Relaxed crystal structures

Mg2Al3B10 (P6/mmm), relaxed in r2SCAN:
{"group": "P6/mmm", "cell": {"a": 3.022, "c": 16.676}, "sites": [["Mg", "2e", 0, 0, 0.2006], ["Al", "1a", 0, 0, 0], ["Al", "2e", 0, 0, 0.4001], ["B", "2d", "1/3", "2/3", 0.5], ["B", "4h", "1/3", "2/3", 0.0942], ["B", "4h", "1/3", "2/3", 0.3084]]}

VAlB (Cmcm), relaxed in r2SCAN:
{"group": "Cmcm", "cell": {"a": 3.075, "b": 14.08, "c": 3.002}, "sites": [["V", "4c", 0, 0.0834, 0.25], ["Al", "4c", 0, 0.3063, 0.25], ["B", "4c", 0, 0.4677, 0.25]]}

Sc2AlB6 (Pbam), relaxed in r2SCAN:
{"group": "Pbam", "cell": {"a": 8.929, "b": 11.215, "c": 3.42}, "sites": [["Sc", "4g", 0.0564, 0.1282, 0], ["Sc", "4g", 0.1805, 0.4131, 0], ["Al", "4g", 0.1409, 0.6801, 0], ["B", "4h", 0.022, 0.2883, 0.5], ["B", "4h", 0.0512, 0.5634, 0.5], ["B", "4h", 0.1002, 0.9723, 0.5], ["B", "4h", 0.1307, 0.8192, 0.5], ["B", "4h", 0.2023, 0.2383, 0.5], ["B", "4h", 0.2467, 0.078, 0.5]]}

Cr2AlB2 (Cmmm), relaxed in r2SCAN:
{"group": "Cmmm", "cell": {"a": 2.916, "b": 10.999, "c": 2.927}, "sites": [["Al", "2a", 0, 0, 0], ["B", "4i", 0, 0.2055, 0], ["Cr", "4j", 0, 0.3522, 0.5]]}

V2AlB6 (P6/mmm), relaxed in r2SCAN:
{"group": "P6/mmm", "cell": {"a": 5.157, "c": 3.127}, "sites": [["V", "2c", "1/3", "2/3", 0], ["Al", "1a", 0, 0, 0], ["B", "6k", 0.333, 0, 0.5]]}
